Relaxed surfaces of SnLi3Hg3 (R3m)

Miller indices refer to the conventional cell with roughly a = 4.8 Å, c = 20.5 Å. A slab's termination, or an adsorbate's site, needn't be the most stable one. Unless it was free, the lattice is the bulk crystal's, which may come from another functional.

A (11-20) slab (15 Hg, 15 Li and 5 Sn atoms), relaxed in r2SCAN+rVV10:
35
Lattice="7.5108 0 0 -2.9402 7.5898 0 0 0 23.6786" pbc="T T F"
Li 2.679 1.102 6.895
Hg 5.316 2.128 7.04
Li -0.881 5.52 6.966
Li 3.566 4.358 7.091
Hg 1.683 6.602 7.077
Sn 4.516 7.54 7.108
Hg 0.804 3.173 7.197
Hg 3.116 2.667 9.424
Li 1.315 4.922 9.439
Hg -0.48 7.135 9.396
Li 5.214 0.546 9.548
Li 0.507 1.612 9.515
Sn -1.423 3.841 9.485
Hg 3.98 5.92 9.503
Li 2.966 0.99 11.839
Hg 5.633 2.093 11.839
Hg 1.22 3.274 11.839
Li 3.894 4.294 11.839
Li -0.747 5.479 11.839
Hg 1.83 6.386 11.839
Sn -2.76 7.581 11.839
Li 5.214 0.546 14.131
Li 0.507 1.612 14.163
Sn -1.423 3.841 14.194
Li 1.315 4.922 14.24
Hg 3.98 5.92 14.176
Hg 3.116 2.667 14.254
Hg -0.48 7.135 14.283
Hg 0.804 3.173 16.481
Hg 5.316 2.128 16.639
Li 3.566 4.358 16.588
Hg 1.683 6.602 16.601
Sn 4.516 7.54 16.571
Li -0.881 5.52 16.713
Li 2.679 1.102 16.784

A (10-17) slab (15 Hg, 15 Li and 5 Sn atoms), relaxed in r2SCAN+rVV10 with the first 7 atoms held:
35
Lattice="4.6993 0 0 -2.3496 11.7993 0 0 0 24.2072" pbc="T T F"
Sn 0 1.999 12.044
Li 2.35 3.737 11.973
Hg 0 5.424 11.971
Li 2.35 7.028 12.081
Li 2.35 10.406 12.072
Hg 2.35 0.171 12.236
Hg 0 8.649 12.169
Li -0.063 8.845 6.925
Li 2.286 0.495 7.136
Li 2.286 3.968 7.208
Hg 2.29 10.691 7.229
Hg -0.064 5.406 7.277
Sn 2.286 7.103 7.314
Hg -0.067 2.244 7.421
Hg 2.283 2.152 9.447
Sn -0.062 10.481 9.533
Li -0.05 7.177 9.614
Li -0.073 0.446 9.656
Li -0.057 3.814 9.719
Hg 2.305 5.388 9.83
Hg 2.293 8.664 9.872
Hg 2.355 8.839 14.347
Sn 2.339 5.204 14.417
Li -0.007 7.048 14.391
Li 0 10.228 14.432
Li 2.338 1.937 14.454
Hg -0.013 0.138 14.72
Hg -0.009 3.436 14.723
Hg 2.319 0.06 16.744
Hg 2.294 6.945 16.739
Li -0.051 5.337 16.921
Sn -0.052 8.563 16.918
Li 2.304 10.147 17.04
Li -0.033 1.767 17.068
Hg 2.32 3.403 17.223

A (10-11) slab (12 Hg, 12 Li and 4 Sn atoms), relaxed in r2SCAN+rVV10 with the first 12 atoms held:
28
Lattice="4.6993 0 0 -2.3496 7.1338 0 0 0 29.6675" pbc="T T F"
Hg 0 2.611 11.682
Hg 2.35 6.475 12.316
Li 2.35 3.717 12.85
Sn 2.35 0.816 13.412
Hg 0 4.85 14.012
Li 0 2.142 14.537
Li 2.35 6.208 15.131
Hg 2.35 3.385 15.678
Hg 2.35 0.115 16.311
Li 0 4.491 16.845
Sn 0 1.589 17.407
Hg 2.35 5.624 18.008
Li 2.35 4.488 7.277
Hg 2.35 1.616 7.696
Hg 0 5.612 8.185
Li 0 2.835 8.692
Sn 2.35 7.037 9.374
Hg 2.35 3.974 10.093
Li 2.35 1.245 10.54
Li 0 5.456 11.141
Li 2.35 2.897 18.556
Li 0 6.987 19.145
Hg 0 4.041 19.652
Hg 0 0.815 20.361
Li 2.35 5.108 20.926
Sn 2.35 2.175 21.391
Hg 0 6.313 22.052
Li 0 3.527 22.485

A (01-15) slab (12 Hg, 12 Li and 4 Sn atoms), relaxed in r2SCAN+rVV10 with the first 11 atoms held:
28
Lattice="4.6993 0 0 2.3496 9.7497 0 0 0 25.3286" pbc="T T F"
Li 4.699 2.967 10.813
Sn 2.35 5.374 11.255
Hg 4.699 7.82 11.735
Hg 4.699 0.275 11.982
Hg 2.35 2.596 12.342
Li 4.699 5.212 12.987
Li 2.35 7.496 13.311
Li 2.35 0.136 13.736
Sn 4.699 2.542 14.178
Hg 2.35 4.988 14.659
Hg 4.699 7.193 14.906
Li 2.35 0.964 7.305
Li 4.7 2.625 7.842
Hg 2.351 9.599 7.846
Li 2.35 6.242 8.047
Sn 4.7 8.003 8.571
Hg 2.351 3.201 9.059
Hg 4.699 5.165 9.258
Li 2.351 8.08 10.221
Li 2.353 0.596 10.308
Hg 2.351 9.651 15.347
Li 2.349 2.243 16.051
Li 4.7 4.591 16.204
Li 2.349 7.209 16.717
Sn 4.696 9.269 17.052
Hg 4.703 2.271 17.754
Hg 2.353 4.498 17.87
Hg 4.704 6.417 18.267

A (1 0 -1 10) slab (18 Hg, 18 Li and 6 Sn atoms), relaxed in r2SCAN+rVV10 with the first 17 atoms held:
42
Lattice="4.6993 0 0 0 15.2669 0 0 0 25.1086" pbc="T T F"
Hg 0 3.466 10.415
Li 2.35 1.895 10.501
Hg 0 0.175 10.874
Li 2.35 13.828 11.044
Hg 0 12.226 11.189
Li 2.35 10.561 11.458
Sn 0 8.856 11.803
Hg 2.35 7.082 12.282
Li 0 5.511 12.368
Hg 2.35 3.792 12.741
Li 0 2.177 12.911
Hg 2.35 0.576 13.056
Li 0 14.177 13.325
Sn 2.35 12.472 13.67
Hg 0 10.698 14.149
Li 2.35 9.127 14.235
Hg 0 7.408 14.608
Li 2.35 6.437 7.159
Hg 0 8.049 7.279
Li 2.35 3.069 7.55
Hg 0 4.895 7.548
Sn 0 1.485 8.16
Hg 2.35 15.068 8.427
Li 0 13.637 8.603
Hg 2.35 8.763 9.025
Hg 2.35 12.004 9.005
Li 0 10.316 9.151
Li 0 6.894 9.806
Sn 2.35 5.175 9.867
Li 2.35 5.687 14.725
Hg 0 4.325 14.803
Li 2.35 2.554 15.166
Sn 0 0.656 15.726
Hg 2.35 14.284 15.965
Li 0 12.758 16.14
Hg 2.35 7.651 16.665
Li 0 9.381 16.701
Hg 2.35 11.006 16.653
Li 0 6.053 17.219
Hg 0 2.919 17.453
Sn 2.35 4.505 17.48
Li 2.35 1.296 17.762

A (11-29) slab (21 Hg, 21 Li and 7 Sn atoms), relaxed in r2SCAN+rVV10 with the first 18 atoms held:
49
Lattice="8.1394 0 0 -1.3566 9.9367 0 0 0 25.4618" pbc="T T F"
Li 4.07 6.8 10.836
Li 2.713 3.716 11.065
Li 1.357 0.733 11.397
Hg 6.783 7.362 11.402
Hg 5.426 4.344 11.698
Hg 4.07 1.44 12.108
Sn 1.357 8.236 12.281
Li 0 5.134 12.492
Li 6.783 2.049 12.721
Hg 2.713 5.695 13.058
Li 4.07 9.003 13.053
Hg 1.357 2.677 13.354
Hg 6.783 9.71 13.764
Sn 5.426 6.569 13.937
Li 4.07 3.467 14.148
Li 2.713 0.382 14.377
Hg 6.783 4.029 14.714
Li 0 7.336 14.709
Hg -0.096 6.118 7.272
Sn 6.676 3.383 7.401
Li 5.564 0.447 7.686
Li 2.68 6.885 7.783
Hg 5.452 7.546 7.947
Li 1.439 3.851 7.999
Hg 0.097 1.159 8.411
Hg 4.204 4.549 8.625
Sn 2.894 1.563 8.993
Li -0.001 8.576 8.992
Li 6.721 5.371 9.552
Hg 2.757 8.971 9.724
Li 5.548 2.34 9.892
Hg 1.384 5.987 10.038
Hg -0.009 3.275 10.508
Sn 5.455 9.785 10.635
Hg 5.445 0.966 14.887
Hg 2.741 8.029 15.399
Li -0.017 1.829 15.606
Sn 1.365 4.915 15.628
Li 5.475 8.639 15.879
Li 4.152 5.531 16.487
Hg 2.481 2.385 16.649
Hg 0.025 9.422 16.738
Sn 5.32 2.947 17.124
Hg 6.858 6.425 17.222
Li 4.077 0.196 17.38
Li 1.454 7.111 17.657
Li -0.166 3.777 17.8
Hg 7.024 0.603 17.89
Hg 4.343 7.836 18.291

A (2 0 -2 11) slab (24 Hg, 24 Li and 8 Sn atoms), relaxed in r2SCAN+rVV10 with the first 21 atoms held:
56
Lattice="4.6993 0 0 -2.3496 20.4665 0 0 0 25.1429" pbc="T T F"
Li 0 1.611 10.544
Hg 2.35 3.286 10.741
Li 0 4.867 11.04
Hg 2.35 6.466 11.318
Li 0 8.222 11.43
Hg 2.35 9.757 11.777
Sn 0 11.594 11.802
Li 2.35 13.328 11.936
Hg 0 15.003 12.134
Li 2.35 16.584 12.432
Hg 0 18.183 12.711
Li 2.35 19.939 12.822
Hg 2.35 1.007 13.169
Sn 0 2.844 13.194
Li 2.35 4.578 13.329
Hg 0 6.254 13.526
Li 2.35 7.834 13.825
Hg 0 9.433 14.103
Li 2.35 11.189 14.215
Hg 0 12.724 14.562
Sn 2.35 14.561 14.587
Hg -0.001 12.516 7.34
Li 2.348 14.192 7.316
Hg -0.003 15.637 7.502
Li -0.005 19.037 7.488
Sn 2.344 17.325 7.735
Hg -0.003 0.272 7.977
Li 2.346 1.923 8.185
Hg -0.004 3.614 8.605
Li 2.345 5.313 8.632
Hg -0.005 6.762 8.884
Li -0.006 10.158 8.906
Sn 2.345 8.496 9.092
Hg 2.347 11.904 9.22
Li -0.011 13.672 9.752
Hg 2.338 15.245 10.019
Li -0.01 17.061 10.013
Sn -0.008 20.325 10.344
Hg 2.338 18.497 10.458
Li 0.005 16.372 14.734
Hg 2.358 18.122 14.884
Li 0.007 19.501 15.121
Hg -0.003 0.675 15.528
Li 2.346 2.616 15.685
Hg -0.007 4.135 15.926
Sn 2.343 5.838 15.955
Li -0.006 7.451 16.183
Hg 2.344 9.177 16.231
Li -0.009 10.833 16.681
Li -0.014 14.383 17.019
Hg 2.341 12.438 17.079
Hg 2.335 16.021 17.095
Sn -0.013 17.627 17.411
Hg 2.343 0.424 17.622
Li 2.338 19.194 17.688
Li -0.007 2.154 17.872

A (2 1 -3 13) slab (30 Hg, 30 Li and 10 Sn atoms), relaxed in r2SCAN+rVV10 with the first 26 atoms held:
70
Lattice="10.0289 0 0 3.303 11.9864 0 0 0 25.3547" pbc="T T F"
Li 7.168 1.709 10.661
Li 3.726 9.106 10.735
Hg 6.753 4.587 11.062
Sn 3.333 11.978 11.114
Li 6.497 7.421 11.305
Hg 6.261 10.25 11.529
Hg 9.56 2.893 11.597
Li 2.625 1.119 11.849
Li 9.37 5.709 11.775
Sn 2.232 3.991 12.228
Hg 8.955 8.587 12.176
Li 8.699 11.421 12.419
Hg 5.16 2.263 12.644
Hg 11.762 6.892 12.711
Li 11.572 9.708 12.889
Li 4.827 5.118 12.963
Hg 7.854 0.599 13.29
Sn 4.434 7.99 13.343
Li 7.598 3.433 13.534
Hg 7.362 6.262 13.758
Hg 3.935 10.891 13.825
Li 10.471 1.72 14.004
Li 7.029 9.117 14.078
Hg 10.056 4.598 14.405
Sn 3.333 0.003 14.457
Li 9.8 7.432 14.648
Hg 7.299 10.634 7.377
Li 3.923 1.609 7.509
Li 10.132 9.076 7.53
Hg 3.666 4.57 7.815
Sn 9.961 11.945 7.852
Li 3.331 7.48 7.998
Hg 12.795 10.259 8.133
Hg 6.26 2.873 8.167
Li 9.254 1.233 8.368
Li 6.227 5.683 8.435
Hg 5.863 8.526 8.816
Sn 8.865 4.071 8.944
Li 5.244 11.396 9.007
Hg 8.562 7.005 9.14
Hg 1.819 2.345 9.268
Li 11.452 5.232 9.392
Li 8.381 9.712 9.774
Sn 11.172 8.035 10.032
Hg 4.529 0.553 10.063
Li 4.333 3.387 10.265
Hg 4.082 6.253 10.407
Hg 10.683 10.938 10.567
Hg 9.693 10.185 14.853
Hg 2.817 2.822 14.962
Li 2.748 5.657 15.01
Li 5.918 1.026 15.116
Sn 5.501 3.909 15.544
Hg 12.272 8.511 15.509
Li 11.981 11.452 15.593
Hg 5.109 6.779 16.097
Hg 8.279 2.195 16.171
Li 8.045 5.08 16.378
Li 5.036 9.667 16.412
Sn 7.701 7.94 16.66
Hg 1.069 0.558 16.884
Li 10.799 3.38 16.902
Hg 10.677 6.293 16.977
Hg 7.642 10.833 16.971
Li 4.159 1.725 17.393
Li 10.157 9.161 17.548
Sn 6.828 0.124 17.745
Hg 3.226 4.549 17.724
Li 3.162 7.491 17.984
Hg 12.661 10.359 18.03

A (1 1 -2 12) slab (24 Hg, 24 Li and 8 Sn atoms), relaxed in r2SCAN+rVV10 with the first 21 atoms held:
56
Lattice="8.1394 0 0 2.7131 11.7211 0 0 0 25.419" pbc="T T F"
Hg 4.07 7.344 10.659
Hg 5.426 10.277 10.663
Hg 4.07 1.586 10.797
Li 5.426 4.861 11.259
Li 6.783 7.86 11.352
Li 8.139 10.946 11.561
Sn 6.783 2.326 11.79
Hg 8.139 5.46 12.063
Hg 9.496 8.393 12.067
Hg 2.713 11.423 12.2
Li 1.357 2.977 12.663
Li 2.713 5.976 12.756
Li 4.07 9.062 12.965
Sn 2.713 0.442 13.194
Hg 4.07 3.576 13.467
Hg 5.426 6.509 13.471
Hg 6.783 9.539 13.604
Li 5.426 1.093 14.067
Li 6.783 4.092 14.16
Li 8.139 7.178 14.369
Sn 9.496 10.279 14.598
Li 0.398 1.609 7.351
Li 1.385 5.238 7.525
Sn 2.583 8.018 7.71
Hg 2.914 2.594 7.756
Hg 3.843 10.721 7.918
Hg 4.157 5.534 8.162
Li 5.465 8.443 8.391
Li 6.557 11.644 8.428
Li 5.566 3.07 8.825
Hg 6.658 0.285 8.961
Sn 6.904 6.047 8.997
Hg 8.244 9.088 9.097
Hg 8.257 3.488 9.432
Li 9.542 6.695 10.003
Li 2.704 9.647 10.137
Li 1.341 1.093 10.167
Sn 2.774 4.221 10.527
Hg 1.354 4.592 14.76
Hg 8.134 1.704 14.902
Hg 2.706 7.754 15.128
Li 4.108 10.877 15.361
Li 2.79 2.177 15.453
Li 4.031 5.367 15.611
Sn 5.508 8.38 16.008
Hg 5.474 2.888 16.364
Hg 6.802 11.46 16.464
Hg 6.582 5.727 16.653
Li 6.808 0.394 17.006
Li 8.371 8.933 17.02
Li 8.19 3.469 17.171
Sn 9.425 6.207 17.249
Hg 1.571 1.003 17.628
Hg 2.979 3.739 17.717
Hg 3.067 9.885 17.857
Li 3.878 7.084 18.019

A (2 1 -3 10) slab (27 Hg, 27 Li and 9 Sn atoms), relaxed in r2SCAN+rVV10 with the first 23 atoms held:
63
Lattice="8.8597 0 0 -2.4926 12.1807 0 0 0 25.132" pbc="T T F"
Sn 0.034 0.007 10.545
Hg 7.083 2.356 10.863
Li 5.622 4.776 10.921
Hg 3.905 7.145 11.169
Li 2.37 9.55 11.282
Hg 0.856 11.959 11.378
Li 1.725 2.166 11.557
Sn 0.034 4.539 11.786
Hg 7.083 6.888 12.105
Li 5.622 9.309 12.162
Hg 3.905 11.677 12.41
Li 4.862 1.901 12.523
Hg 3.348 4.311 12.619
Li 1.725 6.698 12.798
Sn 0.034 9.072 13.027
Hg -1.777 11.421 13.346
Li 8.114 1.66 13.403
Hg 6.398 4.029 13.651
Li 4.862 6.434 13.764
Hg 3.348 8.844 13.861
Li 1.725 11.231 14.039
Sn 2.526 1.423 14.269
Hg 0.716 3.772 14.587
Hg 4.578 0.607 7.295
Li 3.17 3.258 7.401
Hg 1.511 5.746 7.606
Li -0.139 8.096 7.626
Hg -1.681 10.513 7.716
Li 7.921 0.636 7.795
Sn 6.269 3.015 8.104
Hg 4.583 5.453 8.277
Li 3.207 7.892 8.44
Hg 1.465 10.245 8.699
Li 2.255 0.5 8.755
Hg 0.723 2.931 8.825
Li -0.996 5.332 8.888
Sn 6.254 7.727 9.283
Hg 4.508 10.148 9.371
Li 5.65 0.29 9.85
Hg 3.883 2.554 10.035
Li 2.401 4.962 10.119
Hg 0.842 7.416 10.184
Li -0.783 9.775 10.36
Li -0.754 6.222 14.657
Hg 6.358 8.524 14.871
Li 4.804 10.998 14.912
Hg 5.963 1.234 15.141
Li 4.233 3.48 15.119
Sn 2.629 5.825 15.509
Hg 0.887 8.199 15.907
Li -0.527 10.636 16.025
Hg 0.153 0.797 16.273
Li 7.474 3.26 16.388
Hg 5.707 5.548 16.381
Li 4.115 8.01 16.629
Sn 2.555 10.463 16.723
Hg 3.499 0.721 16.955
Li 2.068 3.22 17.141
Hg 0.075 5.435 17.378
Li -1.537 7.777 17.425
Hg 5.777 10.189 17.443
Li 6.62 0.515 17.824
Sn 5.019 2.986 17.806

A (1 1 -2 15) slab (27 Hg, 27 Li and 9 Sn atoms), relaxed in r2SCAN+rVV10 with the first 21 atoms held:
63
Lattice="8.1394 0 0 -1.3566 13.6774 0 0 0 24.6539" pbc="T T F"
Hg 2.713 12.302 10.749
Li 4.07 4.133 10.813
Hg 5.426 1.541 11.054
Li 4.07 9.77 11.091
Sn 5.426 7.194 11.359
Hg 6.783 4.541 11.498
Li 5.426 12.744 11.491
Li 0 2.115 12.016
Hg 6.783 10.283 11.953
Li 0 7.752 12.295
Hg 0 13.2 12.257
Sn 1.357 5.176 12.563
Hg 2.713 2.523 12.701
Li 1.357 10.726 12.695
Li 4.07 0.097 13.22
Hg 2.713 8.265 13.156
Li 4.07 5.733 13.498
Hg 4.07 11.182 13.461
Sn 5.426 3.158 13.766
Hg 6.783 0.505 13.904
Li 5.426 8.707 13.898
Hg 0.03 4.673 7.212
Li 1.32 2.079 7.449
Hg 1.374 7.442 7.373
Li 0.136 10.389 7.45
Li 2.881 5.031 7.85
Sn 1.307 13.222 7.887
Hg 2.867 10.748 8.128
Hg 4.014 2.41 8.415
Hg 5.558 5.561 8.43
Li 4.108 8.234 8.373
Li 4.159 13.63 8.58
Hg 6.879 8.453 9.036
Sn 5.636 11.103 8.958
Li 6.799 2.935 9.093
Hg 0.102 0.372 9.302
Li 0.074 6.183 9.827
Hg 1.42 3.493 9.853
Li 0.095 11.687 10.047
Sn 1.403 9.148 10.216
Hg 2.788 6.537 10.28
Li 2.684 0.999 10.396
Hg 6.742 6.291 14.393
Li 6.858 11.797 14.43
Li 0.009 3.741 14.617
Hg -0.015 9.144 14.554
Li 1.374 6.736 14.925
Sn 1.286 1.19 14.969
Hg 1.308 12.463 15.574
Hg 2.776 4.356 15.716
Li 2.634 9.954 15.661
Li 4.016 1.666 15.913
Hg 4.05 7.331 15.933
Sn 4.095 12.742 16.089
Li 5.479 4.7 16.389
Hg 5.333 10.114 16.396
Hg 6.75 2.172 16.723
Li 6.761 7.801 16.851
Hg 0.101 5.335 16.983
Li 6.799 13.145 17.096
Sn -0.02 10.501 17.19
Li 1.191 2.805 17.376
Hg 1.551 7.93 17.402

A (2 1 -3 13) slab (30 Hg, 30 Li and 10 Sn atoms), relaxed in r2SCAN+rVV10 with the first 27 atoms held:
70
Lattice="10.0289 0 0 3.303 11.9864 0 0 0 25.6745" pbc="T T F"
Li 3.726 9.106 10.735
Hg 6.753 4.587 11.062
Sn 3.333 11.978 11.114
Li 6.497 7.421 11.305
Hg 6.261 10.25 11.529
Hg 9.56 2.893 11.597
Li 2.625 1.119 11.849
Li 9.37 5.709 11.775
Sn 2.232 3.991 12.228
Hg 8.955 8.587 12.176
Li 8.699 11.421 12.419
Hg 5.16 2.263 12.644
Hg 11.762 6.892 12.711
Li 11.572 9.708 12.889
Li 4.827 5.118 12.963
Hg 7.854 0.599 13.29
Sn 4.434 7.99 13.343
Li 7.598 3.433 13.534
Hg 7.362 6.262 13.758
Hg 3.935 10.891 13.825
Li 10.471 1.72 14.004
Li 7.029 9.117 14.078
Hg 10.056 4.598 14.405
Sn 3.333 0.003 14.457
Li 9.8 7.432 14.648
Hg 2.834 2.904 14.94
Hg 9.564 10.261 14.872
Hg 7.234 10.616 7.315
Li 3.929 1.583 7.514
Hg 3.66 4.519 7.848
Sn 9.93 11.887 7.874
Li 3.295 7.489 7.992
Hg 6.278 2.809 8.197
Hg 12.713 10.262 8.179
Li 9.237 1.186 8.272
Li 6.208 5.636 8.448
Hg 5.891 8.476 8.821
Sn 8.87 3.997 8.933
Li 5.197 11.328 8.983
Hg 1.796 2.285 9.241
Hg 8.532 6.92 9.254
Li 11.435 5.22 9.426
Li 8.476 9.663 9.635
Sn 11.138 8.054 10.014
Hg 4.555 0.525 10.08
Li 4.324 3.358 10.268
Hg 4.053 6.251 10.411
Li 7.234 1.705 10.643
Hg 10.677 10.944 10.598
Li 2.794 5.725 15.04
Li 5.934 1.059 15.103
Sn 5.498 3.943 15.541
Hg 12.214 8.575 15.476
Li 11.994 11.652 15.643
Hg 5.194 6.777 16.061
Li 5 9.569 16.329
Li 8.06 5.191 16.424
Hg 7.877 2.466 16.657
Sn 7.706 8.036 16.676
Li 10.631 3.288 16.807
Hg 1.396 0.506 16.905
Hg 10.704 6.276 16.979
Hg 7.392 10.89 17.162
Li 4.297 1.805 17.446
Li 10.181 9.1 17.531
Sn 10.024 11.968 17.73
Hg 3.094 4.442 17.769
Li 3.229 7.412 17.905
Hg 12.745 10.255 17.942
Li 9.267 1.031 18.482
